Relaxed crystal structures

ZnIn2S4 (P-3m1), relaxed in HSE06+D3:
{"group": "P-3m1", "cell": {"a": 3.864, "c": 24.175}, "sites": [["Zn", "2d", "1/3", "2/3", 0.0428], ["In", "2c", 0, 0, 0.2302], ["In", "2d", "1/3", "2/3", 0.6057], ["S", "2d", "1/3", "2/3", 0.1819], ["S", "2d", "1/3", "2/3", 0.4402], ["S", "2d", "1/3", "2/3", 0.7035], ["S", "2d", "1/3", "2/3", 0.9369]]}

ZnGa2S4 (P-3m1), relaxed in HSE06+D3:
{"group": "P-3m1", "cell": {"a": 3.665, "c": 23.7}, "sites": [["Zn", "2d", "1/3", "2/3", 0.0397], ["Ga", "2c", 0, 0, 0.2385], ["Ga", "2d", "1/3", "2/3", 0.6057], ["S", "2d", "1/3", "2/3", 0.193], ["S", "2d", "1/3", "2/3", 0.4359], ["S", "2d", "1/3", "2/3", 0.6978], ["S", "2d", "1/3", "2/3", 0.9307]]}

ZnIn2Se4 (P-3m1), relaxed in HSE06+D3:
{"group": "P-3m1", "cell": {"a": 4.006, "c": 25.488}, "sites": [["Zn", "2d", "1/3", "2/3", 0.0372], ["In", "2c", 0, 0, 0.2309], ["In", "2d", "1/3", "2/3", 0.6063], ["Se", "2d", "1/3", "2/3", 0.1803], ["Se", "2d", "1/3", "2/3", 0.4417], ["Se", "2d", "1/3", "2/3", 0.7039], ["Se", "2d", "1/3", "2/3", 0.9343]]}

CdIn2S4 (P-3m1), relaxed in HSE06+D3:
{"group": "P-3m1", "cell": {"a": 3.984, "c": 24.125}, "sites": [["Cd", "2d", "1/3", "2/3", 0.0446], ["In", "2c", 0, 0, 0.2354], ["In", "2d", "1/3", "2/3", 0.6015], ["S", "2d", "1/3", "2/3", 0.1897], ["S", "2d", "1/3", "2/3", 0.4412], ["S", "2d", "1/3", "2/3", 0.6997], ["S", "2d", "1/3", "2/3", 0.9258]]}

CdIn2Se4 (P-3m1), relaxed in HSE06+D3:
{"group": "P-3m1", "cell": {"a": 4.11, "c": 25.462}, "sites": [["Cd", "2d", "1/3", "2/3", 0.0388], ["In", "2c", 0, 0, 0.2349], ["In", "2d", "1/3", "2/3", 0.6032], ["Se", "2d", "1/3", "2/3", 0.1862], ["Se", "2d", "1/3", "2/3", 0.4422], ["Se", "2d", "1/3", "2/3", 0.7012], ["Se", "2d", "1/3", "2/3", 0.9244]]}

ZnAl2S4 (P-3m1), relaxed in HSE06+D3:
{"group": "P-3m1", "cell": {"a": 3.631, "c": 23.653}, "sites": [["Zn", "2d", "1/3", "2/3", 0.0391], ["Al", "2c", 0, 0, 0.2403], ["Al", "2d", "1/3", "2/3", 0.6059], ["S", "2d", "1/3", "2/3", 0.1959], ["S", "2d", "1/3", "2/3", 0.4347], ["S", "2d", "1/3", "2/3", 0.697], ["S", "2d", "1/3", "2/3", 0.9297]]}

Ga2S3 (P-3m1), relaxed in HSE06+D3:
{"group": "P-3m1", "cell": {"a": 3.572, "c": 17.725}, "sites": [["Ga", "2c", 0, 0, 0.1462], ["Ga", "2d", "1/3", "2/3", 0.6447], ["S", "2d", "1/3", "2/3", 0.0832], ["S", "2d", "1/3", "2/3", 0.4137], ["S", "2d", "1/3", "2/3", 0.7676]]}
